Relaxed structures from a DFT study of an O vacancy near the interface of amorphous Al2O3 on amorphous SiO2

They can include metastable forms and reference structures, such as a clean host or a free molecule. Learned potentials proposed many of the starting structures, and made any amorphous part.

A periodic cell (Al52O147Si35, charge +1, net moment 1 μB), relaxed in r2SCAN:
234
Lattice="11 0 0 0 11 0 0 0 24.3453" pbc="T T T"
Al 5.303 0.916 0.181
Al 2.502 2.873 0.202
O 2.771 6.272 0.213
Si 7.144 7.386 0.175
Al 2.389 8.307 0.187
O 4.22 8.503 0.334
O 1.089 1.874 0.431
Si 8.913 5.101 0.381
O 4.068 2.134 0.586
Al 5.966 4.775 0.55
O 2.485 10.092 0.694
Al 1.044 0.121 0.793
Al 10.532 2.742 0.841
O 9.408 1.508 1.14
O 7.633 4.331 1.075
O 6.101 6.507 1.117
O 8.072 8.302 1.197
Al 9.835 7.755 1.265
O 9.599 6.007 1.585
O 5.138 0.11 1.772
O 2.62 3.763 1.791
O 1.831 7.854 1.786
Al 4.088 9.685 1.787
Al 2.348 6.151 1.978
O 5.422 4.118 2.067
Al 4.145 2.972 2.242
O 10.919 3.521 2.372
Al 8.494 1.256 2.547
O 0.677 10.802 2.512
O 10.481 8.548 2.623
O 5.638 8.524 2.708
Al 5.401 6.751 2.846
Al 7.34 9.099 2.773
O 7.484 10.827 2.776
Al 1.288 9.124 2.924
Al 7.115 4.102 2.975
Al 10.301 5.114 2.995
O 7.068 2.263 3.073
O 1.165 5.481 3.084
O 3.684 6.372 3.164
O 3.09 9.745 3.242
Al 5.909 0.85 3.273
Al 1.468 3.634 3.275
O 8.739 4.358 3.648
O 4.426 1.976 3.652
Al 0.326 0.816 3.909
O 9.617 1.346 3.924
O 1.659 1.944 3.897
O 6.371 5.655 3.877
O 8.258 8.348 4.039
O 10.076 6.279 4.277
Al 10.143 7.999 4.332
O 2.787 4.013 4.437
O 0.947 8.497 4.546
Al 3.846 10.232 4.746
O 5.531 10.779 4.668
Al 2.99 5.716 4.792
Al 3.169 2.295 5.015
O 10.881 3.368 5.327
Al 9.09 5.201 5.33
Al 9.422 2.389 5.353
O 0.237 10.864 5.442
O 2.983 0.5 5.619
Al 6.194 5.94 5.734
O 3.529 8.757 5.675
O 4.396 5.675 5.788
Al 7.842 8.218 5.784
O 8.371 3.643 6.018
O 7.963 6.39 5.995
Al 1.838 8.279 6.011
O 1.977 6.539 6.144
O 6.06 7.732 6.12
O 9.78 8.354 6.14
O 7.952 10.048 6.074
Al 6.48 0.02 6.221
Al 9.666 10.442 6.418
Al 1.57 0.119 6.596
O 6.539 1.668 6.56
O 9.505 1.257 6.686
O 3.547 2.926 6.691
O 10.276 5.492 6.688
Al 4.707 8.488 6.943
Al 10.995 3.95 6.969
O 6.104 4.587 6.989
Al 7.114 3.159 7.124
Al 4.345 4.536 7.255
O 5.583 9.979 7.256
O 1.652 9.493 7.371
O 1.565 4.222 7.638
Al 9.799 6.909 7.607
O 1.257 1.454 7.676
Al 1.855 5.924 7.902
Al 2.518 2.791 8.231
O 10.093 10.505 8.158
Al 10.5 1.333 8.307
O 10.135 3.133 8.321
O 3.586 5.896 8.307
O 0.451 6.976 8.43
O 8.745 8.136 8.491
O 3.977 8.771 8.56
O 8.704 5.71 8.72
O 7.371 3.296 8.925
O 4.262 3.633 8.963
Al 2.406 9.399 9.032
Al 5.691 9.637 9.007
Al 8.92 9.727 9.214
Al 8.989 4.061 9.306
O 7.309 10.415 9.311
Al 7.725 7.011 9.381
O 6.206 7.936 9.595
O 5.041 0.158 9.703
Al 5.847 3.667 9.811
O 1.929 2.738 9.913
O 2.409 10.883 9.964
O 10.823 1.068 10.15
Al 3.747 5.347 10.103
O 1.764 5.469 10.069
Al 0.673 6.893 10.211
O 1.884 8.217 10.313
O 5.635 5.313 10.366
Al 6.66 0.679 10.501
Al 1.567 1.262 10.807
O 9.523 9.899 10.815
O 8.287 1.257 10.908
O 9.791 4.186 10.852
O 5.913 2.432 11.088
O 7.774 6.766 11.112
O 3.998 6.872 11.121
O 10.31 7.282 11.13
Al 4.018 10.859 11.102
Si 9.646 0.447 11.184
Al 1.517 3.986 11.226
Al 5.858 6.994 11.207
O 3.319 4.179 11.647
Si 2.934 7.999 11.62
O 3.704 9.338 11.845
O 5.807 10.948 11.93
O 3.064 0.99 12.074
Si 9.056 7.111 12.104
O 0.94 2.418 12.165
O 7.594 4.017 12.188
Si 9.174 4.332 12.347
O 0.909 5.035 12.519
Si 6.442 2.997 12.576
O 10.196 0.662 12.692
O 2.007 7.431 12.797
O 6.028 7.809 12.76
O 9.263 5.793 13.014
O 8.606 8.314 13.075
Si 3.709 4.057 13.245
Si 10.783 2.059 13.283
O 5.316 3.91 13.298
O 9.727 3.245 13.375
Si 6.103 0.28 13.487
O 6.865 1.729 13.493
Si 1.642 6.014 13.542
Si 3.248 1.137 13.704
Si 7.118 8.456 13.747
O 3.123 2.726 13.984
O 3.068 5.334 14.01
O 6.909 10.05 14.108
O 4.665 0.533 14.179
O 2.151 0.264 14.493
O 0.17 1.823 14.825
O 0.682 6.373 14.774
O 7.149 7.724 15.19
Si 1.038 0.702 15.583
O 0.179 10.438 16.061
Si 0.002 6.538 16.208
O 10.351 8.012 16.399
O 9.831 5.447 16.5
Si 6.886 7.846 16.765
O 1.74 1.359 16.862
O 5.367 7.334 17.044
O 7.11 9.417 17.236
Si 10.685 9.386 17.177
O 1.17 6.354 17.311
O 7.757 6.718 17.55
O 8.155 1.197 17.615
O 1.854 3.833 17.692
Si 8.829 5.539 17.777
O 8.209 4.024 18.015
O 3.339 8.504 17.977
O 9.456 9.981 18.024
Si 7.966 10.579 18.03
Si 1.907 2.295 18.141
Si 1.905 5.328 18.296
Si 4.327 7.231 18.272
O 0.785 9.076 18.307
O 3.439 5.855 18.41
Si 8.024 2.514 18.622
O 3.342 1.978 18.828
O 9.71 6.122 19.032
Si 2.22 9.073 18.97
O 0.789 1.891 19.27
O 6.557 2.264 19.307
O 2.553 10.541 19.474
O 7.265 10.704 19.499
O 1.089 5.249 19.715
O 9.078 2.397 19.881
Si 3.348 0.841 19.978
Si 6.365 0.886 20.163
O 4.838 0.405 20.265
Si 10.641 5.713 20.285
O 2.22 8.056 20.256
Si 0.845 1.502 20.854
O 9.692 4.689 21.082
O 2.437 1.384 21.237
O 0.088 0.135 21.271
Si 9.536 3.119 21.269
O 10.997 6.769 21.463
O 6.723 1.118 21.689
O 0.022 2.608 21.695
Si 2.865 7.722 21.658
O 3.168 6.181 21.963
O 4.164 8.596 22.035
O 10.018 9.02 22.085
O 8.462 2.853 22.448
Si 10.244 10.566 22.541
Si 10.992 7.867 22.607
O 8.844 0.285 22.835
O 1.7 8.215 22.807
Si 7.736 1.463 22.874
O 2.456 3.98 23.263
Si 3.348 5.3 23.322
Si 5.01 9.066 23.328
O 6.445 8.292 23.408
O 5.07 10.634 23.407
O 4.9 4.917 23.582
O 8.115 6.254 23.835
O 0.071 10.453 23.905
O 10.694 7.538 24.134
O 6.836 1.645 24.199
O 10.026 4.116 24.2

A periodic cell (Al52O147Si35, charge +2), relaxed in r2SCAN:
234
Lattice="11 0 0 0 11 0 0 0 24.3453" pbc="T T T"
O 2.775 6.282 0.125
Al 2.564 2.972 0.235
Si 7.166 7.376 0.176
Al 2.403 8.167 0.232
Al 5.246 0.967 0.263
O 4.245 8.47 0.339
Si 8.942 5.093 0.405
O 1.18 1.922 0.532
Al 5.958 4.73 0.593
Al 1.116 0.133 0.802
O 4.042 2.182 0.754
O 2.44 9.95 0.756
Al 10.623 2.774 0.93
O 7.656 4.34 1.108
O 6.129 6.486 1.108
O 9.456 1.566 1.171
O 8.094 8.289 1.204
Al 9.861 7.766 1.259
O 2.683 4.097 1.638
O 9.664 6.013 1.59
O 5.147 0.065 1.795
O 1.804 7.666 1.816
Al 4.149 9.609 1.812
Al 2.38 5.922 1.963
O 5.443 4.125 2.146
Al 3.997 3.201 2.499
O 0.006 3.598 2.455
O 0.735 10.776 2.513
Al 8.523 1.263 2.552
O 10.49 8.579 2.609
O 5.662 8.51 2.696
Al 5.435 6.729 2.826
Al 7.358 9.112 2.763
O 7.514 10.838 2.752
Al 1.341 9.053 2.871
Al 7.141 4.095 2.998
Al 10.323 5.168 3.031
O 7.114 2.263 3.119
O 3.737 6.33 3.11
O 3.127 9.66 3.248
Al 5.916 0.857 3.259
O 1.288 5.459 3.413
O 4.456 1.931 3.664
O 8.783 4.336 3.69
Al 1.224 3.593 3.789
Al 0.353 0.707 3.93
O 9.686 1.356 3.913
O 6.433 5.68 3.887
O 1.647 1.878 4.053
O 8.268 8.401 4.056
O 2.984 3.882 4.249
O 10.023 6.345 4.262
Al 10.15 8.061 4.329
O 0.958 8.498 4.526
Al 2.941 5.687 4.675
Al 3.888 10.169 4.741
O 5.565 10.757 4.66
Al 3.264 2.182 5.037
Al 9.468 2.445 5.289
O 10.992 3.466 5.259
Al 9.058 5.277 5.335
O 0.258 10.808 5.47
O 3.046 0.43 5.654
O 4.356 5.635 5.72
Al 6.162 5.967 5.715
O 3.534 8.725 5.694
Al 7.836 8.25 5.793
O 7.941 6.429 6.032
Al 1.839 8.257 5.993
O 8.474 3.68 6.066
O 1.972 6.516 6.119
O 6.04 7.75 6.115
O 7.967 10.078 6.103
Al 6.485 0.038 6.216
O 9.789 8.373 6.152
Al 9.679 10.475 6.423
O 6.583 1.694 6.53
Al 1.602 0.092 6.608
O 9.6 1.319 6.631
O 3.535 2.925 6.67
O 10.287 5.535 6.659
O 6.105 4.589 6.942
Al 10.981 3.998 6.977
Al 4.706 8.501 6.967
Al 7.148 3.186 7.107
Al 4.342 4.54 7.208
O 5.586 9.999 7.259
O 1.659 9.466 7.383
O 1.567 4.229 7.623
Al 9.82 6.952 7.595
O 1.288 1.448 7.672
Al 1.872 5.939 7.86
Al 2.526 2.798 8.228
O 10.074 10.56 8.161
Al 10.531 1.361 8.299
O 10.156 3.16 8.325
O 3.598 5.909 8.282
O 0.471 6.977 8.424
O 8.773 8.161 8.506
O 3.995 8.791 8.59
O 8.734 5.731 8.72
O 7.38 3.322 8.912
O 4.263 3.643 8.939
Al 2.41 9.399 9.04
Al 5.699 9.66 9.011
Al 8.922 9.756 9.217
Al 8.997 4.081 9.312
O 7.311 10.437 9.318
Al 7.752 7.03 9.38
O 6.227 7.95 9.593
O 5.047 0.184 9.706
Al 5.848 3.677 9.792
O 1.94 2.747 9.914
O 2.412 10.886 9.974
Al 3.752 5.364 10.083
O 1.783 5.472 10.079
O 10.833 1.091 10.151
Al 0.686 6.892 10.2
O 1.89 8.221 10.324
O 5.638 5.321 10.354
Al 6.666 0.702 10.501
Al 1.574 1.271 10.806
O 9.529 9.919 10.818
O 8.294 1.281 10.909
O 9.795 4.194 10.862
O 5.923 2.457 11.087
O 7.79 6.775 11.114
O 4.009 6.882 11.114
O 10.333 7.287 11.139
Al 4.021 10.868 11.097
Si 9.653 0.468 11.18
Al 1.532 3.993 11.228
Al 5.868 7.001 11.19
Si 2.949 8.009 11.62
O 3.327 4.189 11.661
O 3.716 9.349 11.853
O 5.818 10.961 11.93
O 3.078 1.003 12.077
Si 9.073 7.116 12.104
O 0.954 2.426 12.176
O 7.602 4.039 12.213
Si 9.184 4.341 12.358
O 0.919 5.041 12.528
Si 6.447 3.017 12.577
O 10.197 0.675 12.693
O 2.042 7.441 12.818
O 6.033 7.814 12.755
O 9.28 5.804 13.024
O 8.618 8.312 13.09
Si 10.79 2.066 13.286
O 5.321 3.923 13.313
Si 3.714 4.06 13.254
O 9.746 3.261 13.392
Si 6.113 0.297 13.482
O 6.869 1.746 13.495
Si 1.653 6.024 13.536
Si 3.262 1.142 13.703
Si 7.122 8.476 13.724
O 3.132 2.728 14
O 3.069 5.334 14.042
O 6.92 10.063 14.107
O 4.677 0.535 14.188
O 2.168 0.26 14.496
O 0.169 1.807 14.833
O 0.692 6.407 14.774
O 7.11 7.75 15.191
Si 1.063 0.709 15.582
O 0.245 10.437 16.125
Si 10.983 6.568 16.186
O 10.337 8.037 16.419
O 9.832 5.472 16.514
O 1.781 1.387 16.848
Si 6.947 7.903 16.761
O 5.398 7.349 17.108
Si 10.672 9.405 17.212
O 1.182 6.391 17.289
O 7.092 9.455 17.256
O 8.149 1.243 17.644
O 7.759 6.756 17.556
O 1.846 3.853 17.677
Si 4 7.217 17.734
Si 8.825 5.558 17.789
O 3.23 8.575 17.833
O 8.174 4.065 18.017
O 9.432 10.014 18.024
Si 1.903 2.307 18.135
Si 7.953 10.635 18.056
Si 1.817 5.322 18.295
O 3.406 5.895 18.352
O 0.719 9.043 18.395
Si 8.004 2.561 18.652
O 3.331 2.032 18.85
O 9.702 6.136 19.043
Si 2.177 9.11 18.987
O 0.768 1.923 19.244
O 6.537 2.3 19.329
O 2.587 10.573 19.388
O 7.236 10.739 19.512
O 1.063 5.273 19.721
O 9.059 2.478 19.904
Si 3.337 0.878 19.983
Si 6.351 0.927 20.198
O 2.391 8.055 20.2
O 4.822 0.443 20.288
Si 10.614 5.757 20.32
Si 0.799 1.537 20.835
O 9.677 4.749 21.141
O 10.987 0.194 21.205
O 2.384 1.36 21.221
Si 9.518 3.17 21.312
O 0.018 6.852 21.429
O 6.72 1.155 21.715
O 0.021 2.667 21.682
Si 2.93 7.741 21.672
O 3.247 6.19 21.907
O 4.224 8.623 22.034
O 10.04 9.074 22.109
O 8.454 2.881 22.489
Si 10.233 10.633 22.543
Si 0.031 7.927 22.607
O 1.743 8.229 22.773
O 8.817 0.308 22.882
Si 7.713 1.494 22.926
O 2.533 3.954 23.177
Si 3.397 5.293 23.276
O 6.474 8.318 23.428
Si 5.031 9.095 23.364
O 5.044 10.666 23.467
O 4.946 4.915 23.582
O 8.17 6.258 23.85
O 0.146 10.595 23.845
O 10.749 7.593 24.135
O 6.792 1.687 24.232
O 10.075 4.113 24.253

A periodic cell (Al52O147Si35, charge +2), relaxed in HSE06:
234
Lattice="11 0 0 0 11 0 0 0 24.3453" pbc="T T T"
O 2.781 6.282 0.14
Al 2.562 2.973 0.248
Si 7.161 7.378 0.189
Al 2.402 8.163 0.246
Al 5.248 0.972 0.261
Si 8.929 5.093 0.418
O 4.239 8.48 0.351
O 1.177 1.924 0.546
Al 5.952 4.741 0.605
Al 1.109 0.135 0.816
O 4.044 2.186 0.759
O 2.425 9.942 0.776
Al 10.615 2.773 0.944
O 7.643 4.346 1.121
O 6.122 6.492 1.118
O 9.46 1.561 1.198
O 8.091 8.288 1.215
Al 9.856 7.762 1.265
O 9.661 6.01 1.594
O 2.681 4.093 1.652
O 5.144 0.073 1.796
O 1.804 7.661 1.826
Al 4.144 9.618 1.817
Al 2.383 5.92 1.977
O 5.438 4.128 2.153
Al 3.998 3.198 2.5
O 0.004 3.605 2.461
O 0.732 10.78 2.527
Al 8.518 1.264 2.568
O 10.493 8.574 2.61
O 5.662 8.513 2.701
Al 5.432 6.734 2.835
Al 7.354 9.117 2.77
O 7.505 10.842 2.762
Al 1.342 9.056 2.871
Al 7.133 4.099 3.003
Al 10.314 5.164 3.038
O 7.107 2.266 3.121
O 3.737 6.33 3.119
Al 5.909 0.863 3.262
O 3.127 9.668 3.253
O 1.291 5.46 3.42
O 4.446 1.934 3.668
O 8.774 4.338 3.697
Al 1.224 3.603 3.791
Al 0.35 0.713 3.94
O 9.682 1.357 3.926
O 6.427 5.682 3.89
O 1.638 1.888 4.063
O 8.273 8.41 4.057
O 2.979 3.885 4.261
O 10.018 6.345 4.26
Al 10.151 8.062 4.331
O 0.956 8.506 4.53
Al 2.943 5.687 4.681
Al 3.884 10.186 4.742
O 5.559 10.771 4.668
Al 3.254 2.19 5.041
Al 9.471 2.457 5.29
O 10.985 3.481 5.257
Al 9.056 5.283 5.338
O 0.255 10.811 5.477
O 3.036 0.44 5.655
O 4.356 5.639 5.726
Al 6.159 5.971 5.716
O 3.537 8.743 5.696
Al 7.844 8.252 5.792
O 7.935 6.431 6.027
Al 1.845 8.268 5.991
O 8.481 3.687 6.075
O 1.98 6.529 6.118
O 6.044 7.755 6.115
O 7.97 10.082 6.099
Al 6.491 0.043 6.218
O 9.784 8.369 6.152
Al 9.676 10.493 6.422
O 6.601 1.695 6.532
Al 1.598 0.096 6.614
O 9.609 1.332 6.629
O 3.53 2.931 6.676
O 10.286 5.545 6.657
O 6.101 4.585 6.931
Al 10.968 4.005 6.977
Al 4.715 8.517 6.959
Al 7.149 3.191 7.106
Al 4.342 4.54 7.212
O 5.598 10.005 7.265
O 1.667 9.471 7.386
O 1.555 4.232 7.62
Al 9.824 6.957 7.598
O 1.287 1.452 7.675
Al 1.87 5.939 7.851
Al 2.517 2.807 8.224
O 10.065 10.575 8.156
Al 10.532 1.37 8.296
O 10.151 3.167 8.326
O 3.59 5.899 8.281
O 0.475 6.97 8.427
O 8.783 8.166 8.508
O 4.005 8.79 8.581
O 8.737 5.74 8.716
O 7.376 3.335 8.908
O 4.268 3.647 8.941
Al 2.423 9.396 9.041
Al 5.705 9.651 9.014
Al 8.925 9.76 9.216
Al 8.99 4.092 9.306
O 7.312 10.424 9.332
Al 7.763 7.038 9.382
O 6.234 7.941 9.589
O 5.053 0.17 9.714
Al 5.849 3.675 9.797
O 1.951 2.745 9.914
O 2.418 10.882 9.974
O 10.838 1.092 10.143
Al 3.755 5.357 10.076
O 1.787 5.465 10.086
Al 0.692 6.885 10.203
O 1.897 8.213 10.319
O 5.639 5.317 10.354
Al 6.667 0.688 10.511
Al 1.577 1.268 10.799
O 9.546 9.92 10.808
O 8.296 1.266 10.901
O 9.767 4.195 10.86
O 5.936 2.453 11.089
O 7.795 6.771 11.11
O 4.014 6.875 11.103
O 10.338 7.281 11.141
Al 4.02 10.86 11.098
Si 9.66 0.467 11.17
Al 1.551 3.989 11.233
Al 5.871 6.991 11.18
Si 2.956 7.997 11.612
O 3.337 4.184 11.666
O 3.719 9.337 11.841
O 5.81 10.96 11.935
O 3.075 0.987 12.081
Si 9.076 7.109 12.101
O 0.959 2.421 12.165
O 7.597 4.032 12.243
Si 9.177 4.336 12.36
O 0.931 5.032 12.529
Si 6.447 3.003 12.586
O 10.203 0.676 12.679
O 6.033 7.802 12.742
O 2.055 7.427 12.812
O 9.281 5.799 13.02
O 8.612 8.3 13.087
Si 10.795 2.062 13.273
O 5.319 3.902 13.323
Si 3.716 4.048 13.257
O 9.756 3.258 13.383
Si 6.107 0.286 13.487
O 6.864 1.731 13.5
Si 1.664 6.015 13.534
Si 3.263 1.131 13.704
Si 7.115 8.462 13.714
O 3.132 2.716 13.995
O 3.074 5.321 14.045
O 6.91 10.046 14.099
O 4.674 0.525 14.194
O 2.172 0.252 14.499
O 0.169 1.796 14.817
O 0.705 6.403 14.77
O 7.091 7.736 15.179
Si 1.065 0.709 15.576
O 0.255 10.442 16.131
Si 10.998 6.568 16.18
O 10.363 8.039 16.414
O 9.843 5.479 16.51
Si 6.939 7.893 16.747
O 1.779 1.407 16.829
O 5.392 7.349 17.107
O 7.1 9.444 17.232
Si 10.684 9.405 17.21
O 1.198 6.388 17.279
O 7.75 6.745 17.534
O 8.148 1.236 17.622
O 1.847 3.858 17.695
Si 4.001 7.215 17.741
Si 8.821 5.555 17.772
O 3.237 8.571 17.856
O 8.174 4.059 17.985
O 9.433 10.009 18.007
Si 7.954 10.627 18.03
Si 1.905 2.307 18.126
Si 1.817 5.327 18.3
O 3.406 5.898 18.362
O 0.727 9.051 18.397
Si 8.007 2.557 18.623
O 3.335 2.027 18.83
O 9.682 6.135 19.034
Si 2.181 9.112 19
O 0.777 1.905 19.229
O 6.547 2.295 19.31
O 2.593 10.573 19.395
O 7.222 10.729 19.475
O 1.047 5.298 19.714
O 9.067 2.487 19.868
Si 3.339 0.885 19.972
Si 6.355 0.919 20.171
O 2.39 8.066 20.219
O 4.823 0.458 20.276
Si 10.595 5.768 20.312
Si 0.805 1.545 20.823
O 9.662 4.753 21.125
O -0.001 0.211 21.221
O 2.391 1.379 21.205
Si 9.516 3.172 21.28
O 10.992 6.858 21.428
O 0.024 2.688 21.643
O 6.745 1.117 21.684
Si 2.926 7.739 21.688
O 3.246 6.19 21.921
O 4.218 8.618 22.054
O 10.055 9.088 22.108
O 8.454 2.867 22.45
Si 0.024 7.926 22.611
Si 10.244 10.641 22.552
O 1.735 8.214 22.787
O 8.83 0.313 22.895
Si 7.715 1.485 22.9
O 2.535 3.957 23.196
Si 3.398 5.295 23.29
O 6.467 8.321 23.445
Si 5.026 9.096 23.377
O 5.035 10.666 23.477
O 4.944 4.917 23.593
O 8.157 6.256 23.866
O 0.15 10.601 23.853
O 10.73 7.594 24.133
O 6.785 1.687 24.196
O 10.047 4.1 24.267

A periodic cell (Al52O147Si35, charge +1, net moment 1 μB), relaxed in HSE06:
234
Lattice="11 0 0 0 11 0 0 0 24.3453" pbc="T T T"
Al 5.355 0.987 0.137
Al 2.216 8.347 0.136
Al 2.495 2.886 0.175
O 2.721 6.362 0.213
Si 7.145 7.465 0.242
O 4.065 8.703 0.313
O 1.037 1.943 0.368
Si 8.886 5.171 0.396
O 4.095 2.179 0.517
Al 5.939 4.861 0.593
O 2.205 10.202 0.604
Al 0.73 0.225 0.766
Al 10.513 2.812 0.835
O 7.61 4.405 1.076
O 9.522 1.463 1.187
O 6.106 6.57 1.163
Al 9.896 7.803 1.241
O 8.138 8.355 1.214
O 9.637 6.07 1.56
Al 3.734 10.012 1.584
O 5.079 0.161 1.718
O 2.627 3.704 1.779
O 1.91 7.986 1.831
Al 2.382 6.299 2.009
O 5.418 4.139 2.077
Al 4.163 2.967 2.205
O 10.915 3.559 2.374
O 0.572 10.879 2.524
Al 8.504 1.27 2.552
O 10.524 8.555 2.622
O 7.472 10.852 2.747
Al 7.413 9.113 2.832
Al 5.447 6.778 2.936
O 5.818 8.458 2.919
Al 1.251 9.225 2.932
O 7.068 2.281 3.031
Al 7.109 4.123 2.998
Al 10.318 5.16 2.978
O 1.182 5.521 2.995
Al 5.905 0.856 3.237
Al 1.5 3.68 3.221
O 3.709 6.407 3.204
O 3.035 9.928 3.186
O 4.412 1.99 3.63
O 8.745 4.421 3.623
Al 0.294 0.895 3.941
O 1.639 2.004 3.91
O 6.362 5.607 3.931
O 9.573 1.381 3.965
O 8.383 8.409 4.082
O 10.14 6.286 4.298
O 2.775 4.064 4.433
Al 10.187 8.011 4.359
O 0.963 8.564 4.554
Al 3.851 10.304 4.696
O 5.54 10.837 4.667
Al 3.033 5.745 4.819
Al 3.152 2.341 5.008
Al 9.118 5.204 5.327
Al 9.391 2.388 5.413
O 10.839 3.362 5.383
O 0.229 10.913 5.46
O 2.98 0.545 5.61
O 3.554 8.814 5.614
O 4.412 5.712 5.84
Al 6.219 5.947 5.775
Al 7.88 8.228 5.8
O 8.338 3.665 6.008
O 7.989 6.401 5.989
Al 1.875 8.327 5.998
O 7.964 10.057 6.092
Al 6.495 0.044 6.221
O 2 6.589 6.151
O 6.097 7.742 6.15
O 9.812 8.355 6.186
Al 9.675 10.449 6.446
Al 1.578 0.155 6.598
O 6.561 1.685 6.577
O 9.486 1.257 6.736
O 3.524 2.971 6.693
O 10.273 5.499 6.715
Al 4.726 8.537 6.892
Al 10.971 3.952 7.011
O 6.101 4.606 7.03
Al 7.108 3.179 7.149
Al 4.343 4.554 7.292
O 5.595 10.008 7.258
O 1.683 9.522 7.36
Al 9.799 6.916 7.63
O 1.254 1.473 7.694
O 1.539 4.244 7.668
Al 1.837 5.947 7.895
Al 2.507 2.821 8.246
O 10.105 10.503 8.18
Al 10.5 1.334 8.333
O 10.113 3.133 8.355
O 3.547 5.875 8.35
O 0.444 6.973 8.47
O 8.748 8.134 8.521
O 3.989 8.755 8.517
O 8.704 5.719 8.759
O 7.359 3.31 8.949
O 4.259 3.62 8.978
Al 2.427 9.389 9.025
Al 5.704 9.615 9.004
Al 8.926 9.727 9.228
Al 8.973 4.067 9.339
O 7.313 10.4 9.321
Al 7.738 7.022 9.433
O 6.211 7.931 9.642
O 5.049 0.119 9.717
Al 5.834 3.659 9.841
O 1.92 2.745 9.93
O 2.417 10.869 9.962
Al 3.721 5.342 10.14
O 10.825 1.05 10.167
O 1.74 5.468 10.15
Al 0.658 6.894 10.255
O 1.887 8.214 10.316
O 5.614 5.299 10.405
Al 6.661 0.648 10.52
Al 1.575 1.255 10.803
O 9.521 9.882 10.832
O 8.286 1.229 10.918
O 9.763 4.172 10.888
O 5.916 2.41 11.105
O 3.994 6.873 11.135
Al 4.016 10.834 11.103
Si 9.648 0.428 11.198
O 7.771 6.768 11.162
Al 5.85 6.976 11.245
O 10.306 7.272 11.211
Al 1.508 3.976 11.269
Si 2.923 7.988 11.632
O 3.31 4.168 11.676
O 3.679 9.33 11.871
O 5.802 10.918 11.943
O 3.084 1 12.043
O 0.936 2.387 12.178
O 7.579 3.984 12.242
Si 9.042 7.084 12.177
Si 9.158 4.295 12.385
Si 6.427 2.959 12.603
O 0.902 4.982 12.598
O 10.19 0.635 12.705
O 1.997 7.391 12.795
O 5.999 7.742 12.828
O 9.252 5.75 13.057
O 8.559 8.228 13.209
Si 10.783 2.024 13.298
O 5.298 3.864 13.327
Si 3.696 4.027 13.27
O 9.723 3.203 13.398
Si 6.078 0.242 13.503
O 6.84 1.687 13.515
Si 1.643 5.993 13.578
Si 3.231 1.109 13.674
Si 7.053 8.402 13.841
O 3.102 2.689 13.988
O 3.069 5.306 14.042
O 6.867 10.011 14.135
O 4.633 0.499 14.178
O 2.103 0.199 14.375
O 0.166 1.774 14.838
O 0.715 6.404 14.822
O 6.962 7.746 15.327
Si 1.084 0.66 15.542
Si 0.009 6.544 16.246
O 0.251 10.447 16.158
O 9.79 5.506 16.494
O 10.442 8.038 16.507
O 1.953 1.35 16.697
Si 6.865 7.904 16.927
Si 3.931 6.878 17.241
Si 10.732 9.421 17.285
O 7.125 9.483 17.325
O 1.113 6.225 17.373
O 5.426 7.427 17.498
O 3.017 8.209 17.481
O 8.174 1.232 17.598
O 7.826 6.804 17.634
O 1.715 3.705 17.763
Si 8.836 5.567 17.805
O 8.187 4.063 17.962
Si 1.902 2.15 18.07
O 9.474 10.022 18.078
Si 7.994 10.644 18.089
Si 1.87 5.198 18.338
O 3.412 5.732 18.337
O 0.794 9.168 18.474
Si 8.017 2.564 18.573
Si 2.349 8.929 18.733
O 3.29 1.938 18.873
O 0.746 1.483 19.025
O 3.076 10.324 18.967
O 9.727 6.015 19.106
O 6.529 2.338 19.206
O 7.311 10.837 19.565
Si 3.395 0.636 19.823
O 9.067 2.45 19.83
O 1.122 5.186 19.785
O 2.489 8.027 20.096
Si 6.367 1.027 20.159
O 4.875 0.492 20.345
Si 10.672 5.631 20.353
Si 0.751 1.199 20.629
O 2.28 0.783 21.016
O 10.703 0.088 21.148
Si 9.7 3.008 21.217
O 9.772 4.6 21.201
O 0.249 2.541 21.366
O 0.055 6.703 21.513
O 6.715 1.481 21.644
Si 2.962 7.762 21.577
O 3.195 6.232 21.972
O 4.242 8.628 22.01
O 9.957 8.881 22.101
O 8.877 2.513 22.514
Si 9.998 10.463 22.47
Si 0.073 7.86 22.585
O 1.745 8.304 22.654
Si 7.758 1.392 22.845
O 8.494 10.952 22.754
O 2.45 4.045 23.279
Si 3.328 5.371 23.344
Si 4.977 9.152 23.346
O 5.064 10.723 23.36
O 6.396 8.376 23.523
O 4.875 5.001 23.631
O 10.85 10.559 23.808
O 8.132 6.359 23.864
O 6.917 1.656 24.194
O 9.97 4.168 24.209
O 10.975 7.687 24.195
